Relaxed structures from a DFT study of C at the asymmetric 52.2° grain boundary (3 -4 0)/(2 -11 10) (Σ75) in CsCl-type RuAl

They can include metastable forms and reference structures, such as a clean host or a free molecule. Learned potentials proposed many of the starting structures, and made any amorphous part.

A form of the boundary (Al155C12Ru155), relaxed in r2SCAN:
322
Lattice="8.9491 0 0.0018 -2.983 14.9152 -0.0081 2.2617 -0.8471 32.0691" pbc="T T T"
Ru 4.482 7.44 0
Ru -1.492 7.458 0
Ru 1.49 7.46 -0.001
Al 0 5.367 0.265
Al 2.983 5.366 0.258
Al 5.975 5.365 0.263
Ru 1.49 3.279 0.574
Ru 4.476 3.284 0.589
Ru 7.464 3.28 0.579
Al -0.008 1.188 0.89
Al 2.983 1.195 0.901
Al 5.968 1.196 0.89
Ru -1.492 14.017 1.202
Ru 1.49 14.021 1.191
Ru 4.462 14.014 1.192
Al 0.008 11.929 1.489
Al 2.964 11.927 1.498
Al 5.963 11.934 1.513
Ru -1.486 9.848 1.829
Ru 1.49 9.84 1.828
Ru 4.474 9.846 1.828
Al 0.003 7.756 2.104
Al 2.993 7.76 2.105
Al 5.979 7.761 2.105
Ru 1.505 5.665 2.346
Ru 4.484 5.668 2.341
Ru 7.467 5.666 2.357
Al 0.002 3.575 2.659
Al 2.978 3.572 2.663
Al 5.972 3.582 2.67
Ru 1.474 1.483 2.982
Ru 4.479 1.492 2.975
Ru 7.441 1.49 2.99
Al 0.01 14.323 3.285
Al 2.961 14.314 3.288
Al 5.93 14.326 3.263
Ru -1.468 12.224 3.577
Ru 1.472 12.217 3.598
Ru 4.433 12.219 3.577
Al 5.979 10.154 3.925
Al 0.001 10.148 3.963
Al 2.974 10.144 3.953
Ru 1.507 8.064 4.191
Ru 4.497 8.074 4.2
Ru 7.481 8.077 4.204
Al 0.031 5.956 4.412
Al 3.014 5.959 4.407
Al 5.983 5.956 4.415
Ru 1.482 3.858 4.743
Ru 4.468 3.877 4.741
Ru 7.471 3.859 4.754
Al 2.975 1.799 5.044
Al 5.945 1.814 5.101
Al 8.915 1.8 5.102
Ru -1.515 14.66 5.333
Al 5.958 12.685 5.444
Ru 1.468 14.625 5.407
Ru 4.399 14.658 5.41
Al 0.006 12.531 5.688
Al 2.892 12.517 5.664
Ru 1.482 10.434 6.101
Ru 4.53 10.442 6.072
Ru -1.527 10.461 6.148
Al 0.049 8.346 6.303
Al 6.035 8.327 6.312
Al 3.039 8.364 6.294
Ru 1.577 6.247 6.506
Ru 7.515 6.225 6.486
Ru 4.538 6.254 6.531
Al 5.96 4.177 6.729
Al 0.027 4.2 6.79
Al 2.97 4.181 6.766
C 5.958 11.548 7.082
Ru 4.395 2.189 7.222
Al 8.902 -0.035 7.341
Al 2.871 0.05 7.327
Ru 1.43 2.158 7.268
Ru 7.456 2.18 7.429
Al 5.848 0.1 7.492
Ru 4.408 12.796 7.649
Ru -1.533 12.852 7.772
Ru 1.367 12.775 8.098
Al 0.022 10.62 8.222
Al 2.975 10.737 8.161
Al 0.135 6.402 8.433
Al 3.105 6.331 8.502
Al 6.135 6.341 8.491
Ru 1.658 8.531 8.494
Ru 7.64 8.473 8.533
C 9.003 1.72 8.585
Ru 4.6 8.479 8.591
C 4.387 3.33 8.745
Ru 5.893 10.628 8.717
Ru 1.258 0.477 9.597
Al 3.772 -0.152 9.737
C 3.118 9.147 9.67
Al 5.73 13.298 9.654
Ru 3.205 13.886 9.701
Ru 5.242 1.898 9.846
C 7.474 10.332 9.8
Al 2.664 2.554 9.949
Ru 0.167 3.202 9.897
C 2.187 12.069 9.852
Al 7.603 1.093 9.995
Ru 4.181 4.628 10.159
Al 6.703 3.936 10.312
Ru 7.885 6.118 10.511
Al 1.54 5.316 10.558
Ru 3.017 7.436 10.742
Al 0.514 8.074 10.82
Al 5.445 6.797 10.896
Ru 2.125 10.258 10.948
Ru 6.991 8.791 10.996
Al 4.609 9.535 11.165
Ru 6.216 11.505 11.284
Al -0.301 10.877 11.366
Ru 1.193 12.908 11.394
Al 3.761 12.27 11.523
Al -1.282 13.704 11.681
Ru 5.202 14.372 11.778
Al 5.651 0.179 11.909
Ru 3.168 0.864 11.886
Al 0.679 1.575 12.009
Ru 7.14 2.263 12.152
Al 4.645 2.937 12.217
Ru 2.152 3.629 12.248
Al 8.6 4.349 12.412
Ru 6.077 5.013 12.558
Al 3.587 5.728 12.706
Ru 1.1 6.442 12.745
Al 7.558 7.103 12.911
Ru 5.06 7.855 13.041
Al 2.588 8.523 13.083
Ru 0.128 9.193 13.106
Al 6.609 9.918 13.324
Ru 4.111 10.621 13.346
Al 1.634 11.301 13.451
Ru -0.827 12.019 13.527
Al 5.648 12.689 13.658
Ru 3.131 13.386 13.741
Al 0.661 14.104 13.822
Ru 1.167 -0.113 13.949
Al 7.616 0.558 14.052
Ru 5.127 1.264 14.142
Al 2.638 1.961 14.199
Ru 9.102 2.65 14.316
Al 6.613 3.343 14.449
Ru 4.117 4.021 14.516
Al 1.638 4.719 14.59
Ru 8.102 5.42 14.747
Al 5.607 6.101 14.842
Ru 3.109 6.831 14.962
Al 0.62 7.534 15.038
Ru 7.089 8.221 15.176
Al 4.596 8.95 15.288
Ru 2.114 9.626 15.328
Al -0.367 10.316 15.43
Ru 6.1 11.019 15.562
Al 3.613 11.706 15.642
Ru 1.128 12.404 15.731
Al -1.348 13.09 15.831
Ru 5.109 13.786 15.94
Al 2.626 14.484 16.026
Ru 3.125 0.266 16.128
Al 9.583 0.962 16.237
Ru 7.107 1.648 16.337
Al 4.622 2.346 16.426
Ru 2.134 3.033 16.506
Al 8.601 3.736 16.638
Ru 6.12 4.426 16.74
Al 3.638 5.102 16.78
Ru 1.145 5.831 16.893
Al 7.614 6.517 17.03
Ru 5.125 7.221 17.107
Al 2.627 7.951 17.226
Ru 0.133 8.632 17.322
Al 6.597 9.333 17.478
Ru 4.117 10.031 17.552
Al 1.621 10.709 17.619
Ru -0.868 11.402 17.752
Al 5.596 12.091 17.869
Ru 3.108 12.788 17.926
Al 0.619 13.494 18.016
Ru 7.068 14.165 18.119
Al 7.573 -0.052 18.246
Ru 5.103 0.666 18.327
Al 2.586 1.363 18.41
Ru 9.062 2.033 18.542
Al 6.6 2.751 18.617
Ru 4.123 3.431 18.723
Al 1.626 4.134 18.745
Ru 8.106 4.858 18.963
Al 5.646 5.529 18.985
Ru 3.174 6.197 19.027
Al 0.677 6.949 19.157
Ru 7.135 7.61 19.323
Al 4.648 8.324 19.362
Ru 2.157 9.039 19.51
Al -0.366 9.703 19.656
Ru 6.082 10.423 19.82
Al 3.589 11.115 19.851
Ru 1.094 11.789 19.916
Al 7.555 12.477 20.059
Ru 5.066 13.188 20.183
Al 2.584 13.873 20.159
Ru 3.032 -0.32 20.291
Al 9.516 0.348 20.387
Al 4.474 1.782 20.546
Ru 7.041 1.144 20.674
Al 8.536 3.175 20.702
Ru 2.019 2.547 20.784
Al 3.625 4.517 20.903
Ru 6.109 3.794 21.12
Ru 1.244 5.261 21.072
Al 7.72 5.978 21.248
Al 2.79 7.255 21.173
Ru 5.217 6.616 21.326
Al 6.694 8.736 21.51
Ru 0.349 7.934 21.557
Al 1.531 10.116 21.756
Ru 4.053 9.424 21.909
Al 5.57 11.498 22.119
Al 0.631 12.959 22.073
C 6.048 1.983 22.217
Ru 8.068 10.85 22.171
Ru 2.992 12.154 22.222
C 0.76 3.72 22.268
Al 4.463 14.204 22.331
Ru 5.029 0.166 22.367
Al 2.504 0.754 22.415
C 5.116 4.905 22.398
Ru 6.976 13.575 22.471
C 3.848 10.722 23.323
Ru 2.342 3.424 23.351
Ru 0.595 5.579 23.535
Ru 3.634 5.573 23.477
C -0.769 12.332 23.484
Ru 6.576 5.521 23.575
Al 8.099 7.65 23.635
Al 2.099 7.711 23.577
Al 5.129 7.721 23.567
Al 8.213 3.432 23.846
Al 5.259 3.315 23.907
Ru 6.867 1.277 23.97
Ru 9.768 1.2 24.296
Ru 3.826 1.255 24.419
Ru 0.778 11.872 24.64
Al 2.386 13.952 24.576
Al 5.363 14.002 24.741
Al -0.668 14.087 24.727
Ru 3.839 11.863 24.847
Ru 6.804 11.894 24.8
C 2.277 2.504 24.986
Al 2.274 9.875 25.339
Al 5.265 9.871 25.302
Al 8.207 9.852 25.278
Ru 3.696 7.798 25.538
Ru 0.72 7.827 25.582
Ru 6.657 7.805 25.562
Al 2.199 5.725 25.756
Al 5.195 5.688 25.774
Al 8.185 5.706 25.765
Ru 9.761 3.591 25.92
Ru 3.704 3.61 25.996
Ru 6.752 3.618 25.967
Al 5.342 1.534 26.405
Al 8.228 1.521 26.381
Al 2.276 1.367 26.624
Ru 3.835 -0.606 26.659
Ru 6.767 -0.573 26.661
Ru 9.75 -0.608 26.735
Al 2.289 12.238 26.967
Al -0.681 12.252 26.966
Al 5.259 12.253 27.024
Ru 0.764 10.193 27.314
Ru 3.766 10.175 27.327
Ru 6.752 10.194 27.325
Al 2.251 8.096 27.653
Al 5.22 8.093 27.661
Al 8.204 8.096 27.656
Ru 0.753 5.975 27.864
Ru 3.737 5.978 27.868
Ru 6.728 5.988 27.877
Al 2.255 3.898 28.144
Al 5.26 3.908 28.115
Al 8.233 3.904 28.105
Ru 3.801 1.833 28.492
Ru 6.762 1.835 28.47
Ru 9.703 1.828 28.491
Al 2.304 -0.274 28.805
Al 5.274 -0.262 28.78
Al 8.224 -0.272 28.783
Ru 0.793 12.561 29.078
Ru 3.755 12.56 29.093
Ru 6.761 12.569 29.086
Al 2.263 10.47 29.398
Al 5.256 10.48 29.405
Al 8.233 10.477 29.409
Ru 0.768 8.386 29.711
Ru 3.75 8.384 29.728
Ru 6.729 8.387 29.722
Al 2.255 6.291 29.963
Al 5.242 6.292 29.963
Al 8.231 6.296 29.965
Ru 3.76 4.206 30.24
Ru 6.745 4.212 30.241
Ru 9.721 4.204 30.239
Al 2.271 2.118 30.556
Al 5.271 2.125 30.57
Al 8.226 2.123 30.579
Ru 3.772 0.038 30.877
Ru 6.744 0.031 30.877
Ru 9.726 0.035 30.867
Al 2.266 12.856 31.178
Al 5.251 12.857 31.167
Al 8.242 12.864 31.178
Ru 0.77 10.772 31.489
Ru 3.759 10.767 31.48
Ru 6.745 10.773 31.494
Al 2.259 8.687 31.805
Al 5.251 8.686 31.81
Al 8.234 8.685 31.803

A form of the boundary (Al155C12Ru155), relaxed in r2SCAN:
322
Lattice="8.9491 0 0.0025 -2.983 14.9152 -0.0117 2.3655 -0.2513 32.0817" pbc="T T T"
Ru -1.492 7.458 0
Ru 4.473 7.457 0.007
Al 0.003 5.36 0.26
Al 2.981 5.355 0.258
Al 5.968 5.359 0.265
Ru 1.487 3.269 0.568
Ru 4.478 3.272 0.57
Ru 7.457 3.272 0.567
Al -0.009 1.186 0.888
Al 2.983 1.19 0.898
Al 5.968 1.19 0.883
Ru -1.497 14.025 1.211
Ru 1.497 14.022 1.204
Ru 4.462 14.019 1.206
Al -0.006 11.944 1.528
Al 2.984 11.939 1.529
Al 5.967 11.94 1.539
Ru -1.484 9.852 1.816
Ru 1.494 9.861 1.82
Ru 4.474 9.855 1.823
Al 0.024 7.755 2.068
Al 2.974 7.76 2.072
Al 5.974 7.758 2.084
Ru 1.502 5.655 2.34
Ru 4.474 5.663 2.336
Ru 7.469 5.662 2.345
Al -0.007 3.567 2.652
Al 2.984 3.564 2.654
Al 5.964 3.577 2.663
Ru 1.472 1.485 2.978
Ru 4.483 1.484 2.979
Ru 7.438 1.482 2.998
Al 0.016 14.317 3.29
Al 2.974 14.312 3.334
Al 5.919 14.306 3.29
Ru -1.486 12.237 3.648
Ru 1.478 12.234 3.615
Ru 4.465 12.223 3.636
Al 5.969 10.149 3.905
Al 0.016 10.165 3.935
Al 2.983 10.165 3.95
Ru 4.46 8.062 4.139
Ru 7.509 8.068 4.123
Ru 1.51 8.075 4.167
Al 3.003 5.949 4.402
Al 5.972 5.94 4.388
Al 0.031 5.953 4.397
Ru 1.48 3.86 4.731
Ru 4.46 3.869 4.749
Ru 7.461 3.859 4.748
Al 2.98 1.797 5.044
Al 5.937 1.794 5.115
Al 8.902 1.812 5.102
Ru -1.536 14.656 5.337
Ru 1.44 14.617 5.457
Ru 4.443 14.622 5.473
Al -0.024 12.539 5.737
Al 2.927 12.531 5.666
Al 6.003 12.526 5.673
Al 6.002 8.147 6.054
Ru -1.531 10.39 6.094
Ru 4.553 10.427 6.123
Ru 1.484 10.498 6.09
Al 3.008 8.387 6.246
Al 0.064 8.358 6.255
Ru 4.51 6.246 6.536
Ru 7.511 6.218 6.465
Ru 1.561 6.28 6.498
Al 5.955 4.187 6.73
Al 0.035 4.227 6.782
Al 2.944 4.221 6.771
Ru 1.437 2.185 7.243
Ru 4.343 2.232 7.261
Al 2.805 -0.002 7.367
Al 8.968 0.016 7.385
Ru 7.458 2.231 7.421
C 6.047 9.647 7.385
Al 5.825 0.221 7.487
Ru 4.391 12.96 7.689
Al 0.035 10.659 8.134
Al 2.993 10.847 8.119
Ru 1.453 12.863 8.089
Al 0.099 6.494 8.401
Ru 7.508 8.584 8.385
Al 6.111 6.406 8.464
Al 3.091 6.525 8.479
Ru 1.641 8.664 8.49
Ru 4.585 8.69 8.47
Ru 6.001 11.178 8.523
C 9.016 1.909 8.593
C 4.369 3.491 8.715
Ru -0.81 12.827 9.352
Ru 1.274 0.698 9.645
C 3.146 9.375 9.64
Al 5.697 13.606 9.665
Ru 3.195 14.129 9.716
Al 3.805 0.106 9.77
Ru 0.204 3.458 9.846
Ru 5.269 2.149 9.861
C 7.415 11.015 9.869
C 2.257 12.324 9.923
Al 7.619 1.347 10.013
Al 2.693 2.797 9.993
Ru 4.25 4.879 10.076
Al 6.743 4.204 10.336
Ru 7.941 6.396 10.513
Al 1.584 5.603 10.562
Ru 3.095 7.691 10.725
Al 5.545 7.138 10.835
Al 0.566 8.354 10.828
Ru 7.134 9.233 10.884
Ru 2.212 10.501 10.962
Al 4.688 9.828 11.116
Ru 6.228 11.849 11.331
Al -0.231 11.21 11.43
Ru 1.249 13.181 11.479
Al 3.785 12.549 11.555
Al -1.229 13.975 11.71
Ru 5.226 14.665 11.808
Al 5.69 0.457 11.933
Ru 3.214 1.148 11.918
Al 0.719 1.861 12.021
Ru 7.18 2.55 12.157
Al 4.692 3.237 12.214
Ru 2.197 3.919 12.241
Al 8.647 4.635 12.411
Ru 6.129 5.325 12.543
Al 3.652 6.019 12.685
Ru 1.147 6.73 12.739
Al 7.614 7.446 12.869
Ru 5.14 8.154 12.992
Al 2.659 8.799 13.078
Ru 0.205 9.494 13.118
Al 6.665 10.213 13.318
Ru 4.164 10.892 13.348
Al 1.694 11.586 13.486
Ru -0.786 12.307 13.592
Al 5.682 12.977 13.696
Ru 3.182 13.675 13.766
Al 0.714 14.386 13.848
Ru 1.212 0.17 13.953
Al 7.663 0.856 14.066
Ru 5.174 1.566 14.15
Al 2.682 2.259 14.207
Ru 9.15 2.951 14.315
Al 6.658 3.652 14.442
Ru 4.163 4.326 14.511
Al 1.682 5.025 14.593
Ru 8.146 5.733 14.73
Al 5.654 6.414 14.835
Ru 3.166 7.124 14.953
Al 0.677 7.825 15.047
Ru 7.144 8.513 15.171
Al 4.656 9.227 15.282
Ru 2.173 9.904 15.349
Al -0.306 10.588 15.458
Ru 6.156 11.299 15.578
Al 3.67 11.982 15.65
Ru 1.181 12.688 15.752
Al -1.3 13.389 15.862
Ru 5.158 14.075 15.956
Al 2.679 14.778 16.029
Ru 3.182 0.566 16.125
Al 9.64 1.251 16.218
Ru 7.159 1.953 16.329
Al 4.67 2.659 16.431
Ru 2.184 3.341 16.503
Al 8.646 4.053 16.623
Ru 6.167 4.737 16.732
Al 3.685 5.414 16.799
Ru 1.196 6.128 16.91
Al 7.664 6.815 17.034
Ru 5.175 7.517 17.128
Al 2.687 8.227 17.246
Ru 0.195 8.908 17.35
Al 6.658 9.616 17.488
Ru 4.178 10.315 17.57
Al 1.682 10.989 17.639
Ru -0.81 11.689 17.766
Al 5.658 12.381 17.874
Ru 3.167 13.075 17.931
Al 0.677 13.785 18.015
Ru 7.128 14.471 18.128
Al 7.626 0.255 18.233
Ru 5.158 0.965 18.315
Al 2.658 1.664 18.385
Ru 9.127 2.334 18.489
Al 6.646 3.055 18.595
Ru 4.177 3.748 18.733
Al 1.675 4.428 18.763
Ru 8.135 5.147 18.962
Al 5.681 5.841 19.003
Ru 3.2 6.486 19.089
Al 0.727 7.195 19.212
Ru 7.193 7.91 19.342
Al 4.688 8.622 19.396
Ru 2.211 9.315 19.538
Al -0.306 10.006 19.67
Ru 6.143 10.722 19.84
Al 3.649 11.403 19.867
Ru 1.161 12.09 19.924
Al 7.622 12.779 20.06
Al 2.65 14.183 20.148
Ru 5.127 13.492 20.163
Ru 3.115 -0.024 20.273
Al 9.569 0.665 20.371
Al 4.556 2.092 20.526
Ru 7.091 1.46 20.602
Al 8.571 3.431 20.651
Ru 2.113 2.792 20.75
Al 3.653 4.813 20.965
Ru 6.129 4.139 21.119
Ru 1.206 5.407 21.196
Al 2.796 7.503 21.246
Al 7.774 6.286 21.253
Ru 5.245 6.95 21.356
Al 6.757 9.038 21.518
Ru 0.399 8.245 21.568
Al 1.598 10.436 21.745
Ru 4.09 9.762 22.004
Al 5.647 11.843 22.088
Al 0.721 13.293 22.068
C 6.083 2.317 22.158
C 0.926 3.625 22.212
Ru 8.136 11.183 22.234
Ru 3.071 12.491 22.22
Al 4.535 14.535 22.311
Ru 5.146 0.512 22.365
Al 2.644 1.034 22.416
C 5.194 5.265 22.44
Ru 7.066 13.943 22.436
Ru 9.15 1.814 22.728
C 3.971 11.149 23.366
C -0.675 12.731 23.488
Ru 2.339 3.462 23.558
Ru 3.756 5.95 23.611
Ru 6.699 5.977 23.591
Al 5.25 8.115 23.602
Al 2.229 8.235 23.617
Ru 0.833 6.056 23.696
Al 8.241 8.146 23.68
Al 8.306 3.981 23.947
Ru 6.887 1.778 23.992
Al 5.347 3.794 23.962
Ru 3.949 1.68 24.392
Al 2.515 14.419 24.593
C 2.293 4.993 24.696
Ru 0.882 12.41 24.66
Al -0.627 14.624 24.696
Al 5.535 14.643 24.714
Ru 3.997 12.409 24.82
Ru 6.904 12.456 24.837
Al 5.397 10.419 25.31
Al 8.305 10.413 25.299
Al 2.386 10.453 25.351
Ru 3.831 8.395 25.544
Ru 0.829 8.422 25.616
Ru 6.78 8.361 25.583
Al 5.332 6.253 25.834
Al 8.276 6.283 25.826
Ru 6.857 4.143 25.991
Ru 3.788 4.213 25.958
Ru 9.871 4.251 25.986
Al 2.338 6.494 26.027
Al 8.364 2.102 26.343
Al 2.337 2.114 26.408
Al 5.414 2.109 26.415
Ru 3.897 0.019 26.607
Ru 6.9 0.023 26.623
Ru 9.877 -0.015 26.744
Al -0.562 12.828 26.979
Al 2.403 12.846 26.966
Al 5.36 12.843 27.037
Ru 0.88 10.781 27.333
Ru 3.88 10.772 27.332
Ru 6.86 10.781 27.35
Al 2.368 8.701 27.693
Al 5.337 8.691 27.679
Al 8.309 8.688 27.683
Ru 3.881 6.578 27.942
Ru 6.831 6.566 27.914
Ru 0.832 6.573 27.957
Al 5.358 4.476 28.13
Al 8.325 4.476 28.145
Al 2.371 4.491 28.176
Ru 3.875 2.418 28.444
Ru 9.826 2.403 28.433
Ru 6.863 2.407 28.466
Al 5.367 0.329 28.746
Al 2.421 0.334 28.791
Al 8.325 0.323 28.791
Ru 0.902 13.159 29.083
Ru 3.857 13.157 29.102
Ru 6.868 13.155 29.103
Al 2.377 11.063 29.418
Al 5.356 11.077 29.427
Al 8.347 11.074 29.429
Ru 0.872 8.978 29.736
Ru 3.866 8.977 29.745
Ru 6.839 8.985 29.741
Al 2.367 6.882 29.997
Al 5.367 6.88 30.008
Al 8.316 6.885 30.013
Ru 3.867 4.786 30.258
Ru 6.847 4.78 30.261
Ru 9.824 4.788 30.264
Al 2.374 2.701 30.542
Al 5.356 2.702 30.552
Al 8.347 2.697 30.553
Ru 3.879 0.622 30.875
Ru 6.843 0.619 30.877
Ru 9.837 0.615 30.87
Al 2.373 13.45 31.198
Al 5.358 13.451 31.183
Al 8.349 13.454 31.193
Ru 0.883 11.369 31.513
Ru 3.862 11.369 31.511
Ru 6.854 11.372 31.512
Al 2.373 9.282 31.815
Al 5.359 9.286 31.823
Al 8.337 9.281 31.821
Ru 3.868 7.184 32.073
